Relaxed structures: Pmc21 AlGaN2(100) [wurtzite (11-20)] on P-3m1 Pr2O3(01-11)

3 cells of AlGaN2(100) on 3 of Pr2O3(01-11), with [01-1] along [1-213]; the film is strained by +0.9% and −4.0% in the plane and +1.3% along its normal. The learned potential PET-MAD placed the film on the substrate, for up to three pairs of terminations. DFT then relaxed up to 6 Å on each side of the interface, with the rest of the substrate held and the rest of the film rigid, and the same atoms of each slab alone.

The interface (36 Al, 36 Ga, 72 N, 63 O and 42 Pr atoms), relaxed in r2SCAN+rVV10:
249
Lattice="-1.9409 6.9046 0 -11.6454 0 0 0 0 51.84" pbc="T T F"
O -9.705 5.916 6.573
O -5.823 5.916 6.573
O -1.941 5.916 6.573
Pr -11.648 4.766 7.188
Pr -7.766 4.766 7.188
Pr -3.885 4.766 7.188
O -9.703 2.801 7.6
O -5.821 2.801 7.6
O -1.939 2.801 7.6
Pr -11.646 1.032 7.728
Pr -7.764 1.032 7.728
Pr -3.883 1.032 7.728
O -11.644 6.829 8.406
O -7.762 6.829 8.406
O -3.881 6.829 8.406
O -11.645 4.283 9.469
O -7.763 4.283 9.469
O -3.881 4.283 9.469
Pr -9.705 3.117 10.121
Pr -5.824 3.117 10.121
Pr -1.942 3.117 10.121
O -11.646 1.281 10.318
O -7.764 1.281 10.318
O -3.882 1.281 10.318
Pr -11.645 6.363 10.688
Pr -7.763 6.363 10.688
Pr -3.881 6.363 10.688
O -9.703 5.23 11.347
O -5.821 5.23 11.347
O -1.939 5.23 11.347
O -9.704 2.6 12.473
O -5.823 2.6 12.473
O -1.941 2.6 12.473
Pr -11.645 1.487 13.136
Pr -7.764 1.487 13.136
Pr -3.882 1.487 13.136
O -11.645 6.547 13.391
O -7.764 6.547 13.391
O -3.882 6.547 13.391
Pr -9.704 4.702 13.645
Pr -5.823 4.702 13.645
Pr -1.941 4.702 13.645
O -11.645 3.59 14.308
O -7.764 3.59 14.308
O -3.882 3.59 14.308
O -11.645 0.963 15.409
O -7.764 0.963 15.409
O -3.882 0.963 15.409
Pr -11.645 6.755 16.072
Pr -7.764 6.755 16.072
Pr -3.882 6.755 16.072
O -9.704 4.91 16.327
O -5.823 4.91 16.327
O -1.941 4.91 16.327
Pr -11.645 3.066 16.582
Pr -7.764 3.066 16.582
Pr -3.882 3.066 16.582
O -9.704 1.953 17.244
O -5.823 1.953 17.244
O -1.941 1.953 17.244
O -11.645 6.231 18.346
O -7.764 6.231 18.346
O -3.882 6.231 18.346
Pr -9.704 5.118 19.009
Pr -5.823 5.118 19.009
Pr -1.941 5.118 19.009
O -11.645 3.273 19.263
O -7.764 3.273 19.263
O -3.882 3.273 19.263
Pr -9.704 1.429 19.518
Pr -5.823 1.429 19.518
Pr -1.941 1.429 19.518
O -11.645 0.316 20.181
O -7.764 0.316 20.181
O -3.882 0.316 20.181
O -1.993 4.659 21.314
O -9.663 4.685 21.398
O -5.847 4.729 21.41
O -1.975 1.65 21.919
Pr -7.748 3.45 21.942
O -9.55 1.683 21.973
Pr -11.696 3.536 21.968
Pr -3.886 3.528 22.011
O -5.924 1.766 22.05
Pr -11.645 0.009 22.43
Pr -9.771 6.808 22.46
Pr -5.724 6.888 22.462
O -11.734 5.594 23.182
O -3.803 5.715 23.373
O -7.69 6.333 23.746
O -11.652 2.251 23.939
O -3.767 2.389 24.113
O -7.568 3.221 24.261
Pr -6.017 1.58 24.891
O -8.344 0.734 25.022
Pr -9.893 2.407 25.337
Pr -1.903 1.569 25.364
Pr -3.537 4.693 25.534
Pr -11.486 5.767 25.517
Pr -7.166 4.924 25.705
O -5.329 6.36 25.899
O -11.581 0.268 25.999
O -1.422 3.771 26.147
O -9.473 4.786 26.08
O -5.157 3.282 26.348
N -6.067 0.898 27.572
N -2.961 1.466 27.671
Al -4.683 2.205 27.738
N -10.706 3.016 27.695
N -7.674 3.551 27.743
Al -5.041 6.53 27.706
Al -12.336 3.935 27.811
Al -9.378 4.284 27.829
N -3.468 5.567 27.785
Al -1.975 6.649 27.77
N -12 5.764 27.854
Al -7.594 1.781 28.015
N -6.109 5.937 29.192
Ga -7.881 6.725 29.214
N -0.256 0.783 29.326
Ga -1.98 1.725 29.308
Ga -10.494 2.076 29.328
N -4.817 3.143 29.336
Ga -6.523 4.061 29.269
Ga -3.368 4.448 29.311
N -9.305 5.404 29.316
N -8.708 1.252 29.364
N -1.619 3.585 29.38
Ga -11.032 6.276 29.371
N -6.097 0.888 30.859
N -3.004 1.262 30.894
Al -7.78 1.729 30.943
Al -4.678 2.12 30.898
N -10.621 3.203 30.906
N -7.506 3.575 30.892
Al -12.323 4.025 30.935
Al -9.188 4.415 30.914
N -3.532 5.505 30.923
Al -5.216 6.334 30.873
Al -2.093 6.704 30.918
N -12.055 5.862 30.954
N -0.258 0.806 32.498
N -8.715 1.291 32.504
Ga -1.99 1.701 32.49
Ga -10.486 2.12 32.499
N -4.788 3.098 32.497
N -1.608 3.581 32.508
Ga -6.505 4.013 32.496
Ga -3.371 4.419 32.499
N -9.305 5.41 32.497
N -6.129 5.896 32.474
Ga -11.033 6.31 32.513
Ga -7.889 6.729 32.482
N -6.104 0.906 34.085
N -2.991 1.256 34.084
Al -7.804 1.724 34.085
Al -4.671 2.114 34.085
N -10.632 3.208 34.085
N -7.52 3.558 34.084
Al -12.333 4.026 34.085
Al -9.2 4.415 34.085
N -3.516 5.509 34.085
N -12.049 5.859 34.084
Al -5.216 6.328 34.085
Al -2.083 6.717 34.085
N -0.262 0.801 35.675
N -8.727 1.292 35.675
Ga -1.988 1.71 35.675
Ga -10.494 2.125 35.676
N -4.79 3.102 35.675
N -1.611 3.594 35.675
Ga -6.517 4.012 35.675
Ga -3.377 4.427 35.676
N -9.319 5.404 35.675
N -6.139 5.896 35.675
Ga -11.045 6.314 35.675
Ga -7.906 6.728 35.676
N -6.104 0.906 37.266
N -2.991 1.256 37.266
Al -7.804 1.724 37.266
Al -4.671 2.114 37.266
N -10.632 3.208 37.266
N -7.52 3.558 37.266
Al -12.333 4.026 37.266
Al -9.2 4.415 37.266
N -3.516 5.509 37.266
N -12.049 5.859 37.266
Al -5.216 6.328 37.266
Al -2.083 6.717 37.266
N -0.262 0.801 38.857
N -8.727 1.292 38.857
Ga -1.988 1.71 38.856
Ga -10.494 2.125 38.857
N -4.79 3.102 38.857
N -1.611 3.594 38.857
Ga -6.517 4.012 38.856
Ga -3.377 4.427 38.857
N -9.319 5.404 38.857
N -6.139 5.896 38.857
Ga -11.045 6.314 38.856
Ga -7.906 6.728 38.857
N -6.112 0.904 40.443
N -2.999 1.262 40.443
Al -7.805 1.728 40.442
Al -4.677 2.112 40.443
N -10.64 3.205 40.443
N -7.528 3.563 40.443
Al -12.334 4.03 40.442
Al -9.206 4.413 40.443
N -3.524 5.507 40.443
N -12.056 5.865 40.443
Al -5.217 6.331 40.442
Al -2.089 6.715 40.443
N -0.263 0.791 42.037
N -8.72 1.299 42.036
Ga -1.981 1.716 42.011
Ga -10.496 2.118 42.014
N -4.791 3.093 42.037
N -1.603 3.601 42.036
Ga -6.51 4.018 42.011
Ga -3.38 4.419 42.014
N -9.32 5.394 42.037
N -6.132 5.902 42.036
Ga -11.039 6.319 42.011
Ga -7.908 6.721 42.014
N -6.124 0.909 43.622
N -2.996 1.27 43.626
Al -4.685 2.093 43.649
N -10.652 3.21 43.622
N -7.525 3.572 43.626
Al -9.213 4.395 43.649
N -3.536 5.512 43.622
N -12.053 5.873 43.626
Al -2.097 6.696 43.649
Al -7.804 1.748 43.651
Al -12.333 4.049 43.651
Al -5.216 6.351 43.651
Ga -1.79 1.794 45.015
Ga -10.473 1.929 45.019
Ga -6.319 4.096 45.015
Ga -3.356 4.23 45.019
Ga -10.848 6.397 45.015
Ga -7.885 6.532 45.019
N -0.274 0.79 45.2
N -8.756 1.323 45.194
N -4.803 3.092 45.2
N -1.639 3.624 45.194
N -9.332 5.393 45.2
N -6.168 5.926 45.194

The strained slab of Pmc21 AlGaN2(100) [wurtzite (11-20)] alone (36 Al, 36 Ga and 72 N atoms), relaxed in r2SCAN+rVV10:
144
Lattice="-1.9409 6.9046 0 -11.6454 0 0 0 0 30.72" pbc="T T F"
N -6.118 0.918 6.608
N -3.017 1.328 6.602
N -10.647 3.22 6.608
N -7.546 3.629 6.602
N -3.53 5.521 6.608
N -12.075 5.931 6.602
Al -7.619 1.854 6.82
Al -4.67 1.96 6.824
Al -12.148 4.156 6.82
Al -9.198 4.261 6.824
Al -5.032 6.457 6.82
Al -2.082 6.562 6.824
N -0.272 0.845 8.231
N -8.72 1.328 8.224
Ga -1.994 1.761 8.17
Ga -10.496 2.143 8.178
N -4.801 3.147 8.231
N -1.603 3.629 8.224
Ga -6.522 4.063 8.17
Ga -3.38 4.445 8.178
N -9.33 5.448 8.231
N -6.132 5.931 8.224
Ga -11.051 6.364 8.17
Ga -7.909 6.746 8.178
N -6.106 0.926 9.807
N -2.992 1.301 9.804
Al -7.795 1.761 9.827
Al -4.678 2.143 9.828
N -10.634 3.228 9.807
N -7.521 3.603 9.805
Al -12.323 4.063 9.827
Al -9.207 4.444 9.828
N -3.518 5.529 9.807
N -12.049 5.904 9.804
Al -5.207 6.364 9.827
Al -2.09 6.746 9.828
N -0.257 0.838 11.406
N -8.72 1.32 11.403
Ga -1.985 1.739 11.396
Ga -10.484 2.154 11.399
N -4.786 3.139 11.406
N -1.604 3.621 11.403
Ga -6.513 4.041 11.396
Ga -3.368 4.455 11.399
N -9.314 5.441 11.406
N -6.133 5.923 11.403
Ga -11.042 6.342 11.396
Ga -7.896 6.757 11.399
N -6.104 0.938 12.99
N -2.991 1.288 12.989
Al -7.804 1.756 12.989
Al -4.671 2.146 12.99
N -10.633 3.24 12.99
N -7.52 3.589 12.989
Al -12.333 4.058 12.989
Al -9.2 4.447 12.99
N -3.516 5.541 12.99
N -12.049 5.891 12.989
Al -5.216 6.359 12.989
Al -2.083 6.749 12.99
N -0.262 0.833 14.58
N -8.727 1.324 14.58
Ga -1.988 1.742 14.58
Ga -10.494 2.157 14.581
N -4.79 3.134 14.58
N -1.611 3.626 14.58
Ga -6.517 4.044 14.58
Ga -3.377 4.458 14.581
N -9.319 5.436 14.58
N -6.14 5.928 14.58
Ga -11.045 6.345 14.58
Ga -7.906 6.76 14.581
N -6.104 0.938 16.171
N -2.991 1.288 16.17
Al -7.804 1.756 16.171
Al -4.671 2.146 16.171
N -10.633 3.24 16.171
N -7.52 3.589 16.17
Al -12.333 4.058 16.171
Al -9.2 4.447 16.171
N -3.516 5.541 16.171
N -12.049 5.891 16.17
Al -5.216 6.359 16.171
Al -2.083 6.749 16.171
N -0.262 0.833 17.762
N -8.727 1.324 17.762
Ga -1.988 1.742 17.761
Ga -10.494 2.157 17.762
N -4.79 3.134 17.762
N -1.611 3.626 17.762
Ga -6.517 4.044 17.761
Ga -3.377 4.458 17.762
N -9.319 5.436 17.762
N -6.14 5.928 17.762
Ga -11.045 6.345 17.761
Ga -7.906 6.76 17.762
N -6.112 0.936 19.348
N -2.999 1.294 19.348
Al -7.805 1.76 19.347
Al -4.677 2.144 19.347
N -10.64 3.237 19.348
N -7.528 3.595 19.348
Al -12.334 4.061 19.347
Al -9.206 4.445 19.347
N -3.524 5.539 19.348
N -12.056 5.897 19.348
Al -5.217 6.363 19.347
Al -2.089 6.747 19.347
N -0.263 0.823 20.942
N -8.72 1.331 20.941
Ga -1.981 1.748 20.916
Ga -10.496 2.15 20.919
N -4.792 3.125 20.942
N -1.603 3.632 20.941
Ga -6.51 4.05 20.916
Ga -3.38 4.451 20.919
N -9.32 5.426 20.942
N -6.132 5.934 20.941
Ga -11.039 6.351 20.916
Ga -7.908 6.753 20.919
N -6.124 0.941 22.527
N -2.996 1.302 22.531
N -10.652 3.242 22.527
N -7.525 3.604 22.531
N -3.536 5.544 22.527
N -12.053 5.905 22.531
Al -7.804 1.78 22.556
Al -4.685 2.125 22.554
Al -12.333 4.081 22.556
Al -9.214 4.427 22.554
Al -5.216 6.383 22.556
Al -2.097 6.728 22.554
Ga -1.79 1.826 23.92
Ga -10.473 1.96 23.924
Ga -6.319 4.128 23.92
Ga -3.356 4.262 23.924
Ga -10.848 6.429 23.92
Ga -7.885 6.564 23.924
N -0.274 0.822 24.104
N -8.756 1.355 24.099
N -4.803 3.124 24.104
N -1.639 3.656 24.099
N -9.332 5.425 24.104
N -6.168 5.958 24.099

The interface (36 Al, 36 Ga, 72 N, 63 O and 42 Pr atoms), relaxed in r2SCAN+rVV10:
249
Lattice="-1.9409 6.9046 0 -11.6454 0 0 0 0 51.84" pbc="T T F"
O -9.705 5.916 6.556
O -5.823 5.916 6.556
O -1.941 5.916 6.556
Pr -11.648 4.766 7.171
Pr -7.766 4.766 7.171
Pr -3.885 4.766 7.171
O -9.703 2.801 7.583
O -5.821 2.801 7.583
O -1.939 2.801 7.583
Pr -11.646 1.032 7.71
Pr -7.764 1.032 7.71
Pr -3.883 1.032 7.71
O -11.644 6.829 8.389
O -7.762 6.829 8.389
O -3.881 6.829 8.389
O -11.645 4.283 9.451
O -7.763 4.283 9.451
O -3.881 4.283 9.451
Pr -9.705 3.117 10.104
Pr -5.824 3.117 10.104
Pr -1.942 3.117 10.104
O -11.646 1.281 10.301
O -7.764 1.281 10.301
O -3.882 1.281 10.301
Pr -11.645 6.363 10.67
Pr -7.763 6.363 10.67
Pr -3.881 6.363 10.67
O -9.703 5.23 11.329
O -5.821 5.23 11.329
O -1.939 5.23 11.329
O -9.704 2.6 12.456
O -5.823 2.6 12.456
O -1.941 2.6 12.456
Pr -11.645 1.487 13.119
Pr -7.764 1.487 13.119
Pr -3.882 1.487 13.119
O -11.645 6.547 13.373
O -7.764 6.547 13.373
O -3.882 6.547 13.373
Pr -9.704 4.702 13.628
Pr -5.823 4.702 13.628
Pr -1.941 4.702 13.628
O -11.645 3.59 14.291
O -7.764 3.59 14.291
O -3.882 3.59 14.291
O -11.645 0.963 15.392
O -7.764 0.963 15.392
O -3.882 0.963 15.392
Pr -11.645 6.755 16.055
Pr -7.764 6.755 16.055
Pr -3.882 6.755 16.055
O -9.704 4.91 16.31
O -5.823 4.91 16.31
O -1.941 4.91 16.31
Pr -11.645 3.066 16.564
Pr -7.764 3.066 16.564
Pr -3.882 3.066 16.564
O -9.704 1.953 17.227
O -5.823 1.953 17.227
O -1.941 1.953 17.227
O -11.645 6.231 18.329
O -7.764 6.231 18.329
O -3.882 6.231 18.329
Pr -9.704 5.118 18.991
Pr -5.823 5.118 18.991
Pr -1.941 5.118 18.991
O -11.645 3.273 19.246
O -7.764 3.273 19.246
O -3.882 3.273 19.246
Pr -9.704 1.429 19.501
Pr -5.823 1.429 19.501
Pr -1.941 1.429 19.501
O -11.645 0.316 20.163
O -7.764 0.316 20.163
O -3.882 0.316 20.163
O -9.759 4.622 21.278
O -5.771 4.668 21.356
O -1.976 4.691 21.367
O -9.657 1.601 21.99
O -5.769 1.703 22
Pr -11.664 3.485 21.973
Pr -7.776 3.505 21.954
Pr -3.882 3.46 21.96
O -2.042 1.746 22.078
Pr -13.49 6.828 22.442
Pr -9.734 6.802 22.372
Pr -5.899 6.784 22.446
O -7.856 5.617 23.052
O -11.604 5.601 23.258
O -3.804 6.181 23.622
O -11.546 2.405 24.097
O -7.753 2.81 24.178
O -3.726 3.091 24.268
Pr -2.124 1.489 24.824
O -4.434 0.506 24.888
Pr -9.658 1.674 25.317
Pr -5.931 2.237 25.329
Pr -7.662 5.463 25.354
Pr -11.429 4.735 25.458
Pr -3.328 4.864 25.65
O -7.76 0.199 25.709
O -13.206 6.447 25.738
O -5.611 4.652 25.937
O -9.418 3.838 26.143
O -1.435 3.317 26.225
N -2.232 0.816 27.576
N -10.724 1.51 27.668
Ga -0.859 2.225 27.699
N -6.904 2.961 27.68
Ga -12.913 6.54 27.681
Ga -9.806 6.663 27.689
N -3.789 3.59 27.794
Ga -8.546 3.96 27.826
Ga -5.562 4.296 27.823
N -11.323 5.52 27.778
N -8.11 5.832 27.791
Ga -3.793 1.754 27.969
N -2.412 5.924 29.168
Al -4.092 6.734 29.193
N -8.148 0.899 29.261
N -5.022 1.255 29.311
Al -9.828 1.772 29.278
Al -6.723 2.083 29.283
N -1.046 3.267 29.293
Al -2.724 4.093 29.261
Al -11.248 4.474 29.288
N -5.537 5.536 29.277
Al -7.232 6.324 29.31
N -9.586 3.595 29.362
N -2.281 0.814 30.826
Ga -13.075 6.341 30.843
N -10.756 1.313 30.865
Ga -3.995 1.743 30.904
Ga -0.871 2.151 30.857
N -6.809 3.122 30.865
N -3.621 3.632 30.876
Ga -8.536 4.039 30.904
Ga -5.39 4.445 30.878
N -11.363 5.432 30.898
N -8.16 5.918 30.904
Ga -9.937 6.733 30.866
N -2.436 5.897 32.443
Al -4.112 6.745 32.443
N -8.138 0.927 32.454
N -5.022 1.292 32.465
Al -9.834 1.746 32.455
Al -6.707 2.136 32.458
N -1.024 3.222 32.459
N -9.559 3.583 32.476
Al -2.707 4.06 32.463
Al -11.238 4.434 32.465
N -5.546 5.536 32.459
Al -7.24 6.357 32.47
N -2.284 0.824 34.048
N -10.75 1.316 34.048
Ga -4.01 1.734 34.047
Ga -0.871 2.148 34.048
N -6.813 3.126 34.048
N -3.633 3.617 34.048
Ga -8.539 4.035 34.047
Ga -5.4 4.45 34.048
N -11.341 5.427 34.048
N -8.162 5.919 34.048
Ga -13.068 6.337 34.047
Ga -9.928 6.751 34.048
N -8.126 0.929 35.639
N -5.014 1.279 35.638
Al -9.827 1.748 35.638
Al -6.694 2.137 35.639
N -1.01 3.231 35.639
N -9.542 3.581 35.638
Al -2.71 4.049 35.638
Al -11.222 4.439 35.639
N -5.538 5.532 35.639
N -2.426 5.882 35.638
Al -7.239 6.351 35.638
Al -4.106 6.74 35.639
N -2.284 0.824 37.229
N -10.75 1.316 37.229
Ga -4.01 1.734 37.229
Ga -0.871 2.148 37.23
N -6.813 3.126 37.229
N -3.633 3.617 37.229
Ga -8.539 4.035 37.229
Ga -5.4 4.45 37.23
N -11.341 5.427 37.229
N -8.162 5.919 37.229
Ga -13.068 6.337 37.229
Ga -9.928 6.751 37.23
N -8.126 0.929 38.82
N -5.014 1.279 38.819
Al -9.827 1.748 38.82
Al -6.694 2.137 38.82
N -1.01 3.231 38.82
N -9.542 3.581 38.819
Al -2.71 4.049 38.82
Al -11.222 4.439 38.82
N -5.538 5.532 38.82
N -2.426 5.882 38.819
Al -7.239 6.351 38.82
Al -4.106 6.74 38.82
N -2.281 0.831 40.401
N -10.745 1.311 40.404
Ga -4.008 1.734 40.409
Ga -0.864 2.146 40.407
N -6.81 3.133 40.401
N -3.628 3.613 40.404
Ga -8.537 4.035 40.409
Ga -5.393 4.447 40.407
N -11.338 5.434 40.401
N -8.157 5.914 40.404
Ga -13.066 6.337 40.409
Ga -9.922 6.749 40.407
N -8.126 0.916 42
N -5.015 1.289 42.001
Al -9.816 1.75 41.976
Al -6.698 2.136 41.975
N -1.009 3.218 42
N -9.543 3.591 42.001
Al -2.7 4.052 41.976
Al -11.227 4.438 41.975
N -5.538 5.519 42
N -2.427 5.892 42.001
Al -7.229 6.353 41.976
Al -4.11 6.739 41.975
N -2.292 0.843 43.572
N -10.747 1.313 43.581
Ga -4.016 1.75 43.633
Ga -0.872 2.137 43.629
N -6.821 3.145 43.572
N -3.631 3.615 43.581
Ga -8.545 4.052 43.633
Ga -5.401 4.439 43.629
N -11.35 5.446 43.572
N -8.159 5.916 43.581
Ga -13.074 6.353 43.633
Ga -9.93 6.74 43.629
Al -9.647 1.849 44.972
Al -6.693 1.957 44.97
Al -2.53 4.15 44.972
Al -11.221 4.258 44.97
Al -7.059 6.452 44.972
Al -4.105 6.56 44.97
N -8.143 0.921 45.188
N -5.046 1.32 45.194
N -1.026 3.223 45.188
N -9.575 3.621 45.194
N -5.555 5.524 45.188
N -2.458 5.923 45.194

The strained slab of Pmc21 AlGaN2(100) [wurtzite (11-20)] alone (36 Al, 36 Ga and 72 N atoms), relaxed in r2SCAN+rVV10:
144
Lattice="-1.9409 6.9046 0 -11.6454 0 0 0 0 30.72" pbc="T T F"
N -2.389 0.864 6.612
N -10.875 1.378 6.616
N -6.918 3.165 6.612
N -3.759 3.679 6.617
N -11.447 5.467 6.612
N -8.287 5.981 6.616
Ga -3.921 1.85 6.78
Ga -0.943 2.005 6.778
Ga -8.449 4.151 6.78
Ga -5.472 4.306 6.778
Ga -12.978 6.453 6.78
Ga -10.001 6.608 6.778
N -8.242 0.977 8.19
N -5.12 1.331 8.185
Al -9.925 1.807 8.156
Al -6.804 2.163 8.16
N -1.125 3.278 8.19
N -9.649 3.633 8.185
Al -2.809 4.108 8.156
Al -11.332 4.464 8.16
N -5.654 5.58 8.19
N -2.532 5.934 8.185
Al -7.338 6.41 8.156
Al -4.216 6.766 8.16
N -2.379 0.856 9.78
N -10.837 1.36 9.781
Ga -4.098 1.776 9.792
Ga -0.964 2.178 9.792
N -6.908 3.157 9.78
N -3.72 3.662 9.781
Ga -8.627 4.077 9.792
Ga -5.493 4.48 9.792
N -11.437 5.459 9.78
N -8.249 5.963 9.781
Ga -13.155 6.379 9.792
Ga -10.022 6.782 9.792
N -8.23 0.968 11.371
N -5.117 1.327 11.371
Al -9.923 1.792 11.368
Al -6.796 2.175 11.368
N -1.114 3.269 11.371
N -9.645 3.629 11.371
Al -2.806 4.093 11.368
Al -11.325 4.477 11.368
N -5.642 5.571 11.371
N -2.529 5.93 11.371
Al -7.335 6.395 11.368
Al -4.208 6.778 11.368
N -2.377 0.863 12.958
N -10.843 1.355 12.958
Ga -4.104 1.773 12.958
Ga -0.964 2.187 12.959
N -6.906 3.165 12.958
N -3.726 3.656 12.958
Ga -8.632 4.074 12.958
Ga -5.493 4.489 12.959
N -11.435 5.466 12.958
N -8.255 5.958 12.958
Ga -13.161 6.376 12.958
Ga -10.022 6.79 12.959
N -8.219 0.968 14.549
N -5.107 1.318 14.548
Al -9.92 1.787 14.549
Al -6.787 2.176 14.549
N -1.103 3.27 14.549
N -9.636 3.62 14.548
Al -2.803 4.088 14.549
Al -11.316 4.478 14.549
N -5.631 5.572 14.549
N -2.519 5.921 14.548
Al -7.332 6.39 14.549
Al -4.199 6.779 14.549
N -2.377 0.863 16.14
N -10.843 1.355 16.14
Ga -4.104 1.773 16.139
Ga -0.964 2.187 16.14
N -6.906 3.165 16.14
N -3.726 3.656 16.14
Ga -8.632 4.074 16.139
Ga -5.493 4.489 16.14
N -11.435 5.466 16.14
N -8.255 5.958 16.14
Ga -13.161 6.376 16.139
Ga -10.022 6.79 16.14
N -8.219 0.968 17.73
N -5.107 1.318 17.73
Al -9.92 1.787 17.73
Al -6.787 2.176 17.73
N -1.103 3.27 17.73
N -9.636 3.62 17.73
Al -2.803 4.088 17.73
Al -11.316 4.478 17.73
N -5.631 5.572 17.73
N -2.519 5.921 17.73
Al -7.332 6.39 17.73
Al -4.199 6.779 17.73
N -2.374 0.87 19.311
N -10.838 1.35 19.315
Ga -4.101 1.773 19.319
Ga -0.957 2.185 19.318
N -6.903 3.172 19.311
N -3.721 3.652 19.315
Ga -8.63 4.074 19.319
Ga -5.486 4.487 19.318
N -11.432 5.473 19.311
N -8.25 5.953 19.315
Ga -13.159 6.376 19.319
Ga -10.015 6.788 19.318
N -8.219 0.955 20.91
N -5.108 1.328 20.911
Al -9.91 1.789 20.887
Al -6.791 2.175 20.886
N -1.102 3.257 20.91
N -9.636 3.63 20.911
Al -2.793 4.091 20.887
Al -11.32 4.477 20.886
N -5.631 5.558 20.91
N -2.52 5.931 20.911
Al -7.322 6.392 20.887
Al -4.204 6.778 20.886
N -2.386 0.882 22.483
N -10.84 1.353 22.491
Ga -4.11 1.789 22.544
Ga -0.965 2.176 22.54
N -6.914 3.184 22.483
N -3.724 3.654 22.491
Ga -8.638 4.091 22.544
Ga -5.494 4.478 22.54
N -11.443 5.485 22.483
N -8.252 5.955 22.491
Ga -13.167 6.392 22.544
Ga -10.023 6.779 22.54
Al -9.74 1.888 23.883
Al -6.786 1.996 23.881
Al -2.623 4.189 23.883
Al -11.315 4.297 23.881
Al -7.152 6.491 23.883
Al -4.198 6.599 23.881
N -8.236 0.96 24.098
N -5.139 1.359 24.104
N -1.12 3.262 24.098
N -9.668 3.66 24.104
N -5.648 5.564 24.098
N -2.551 5.962 24.104
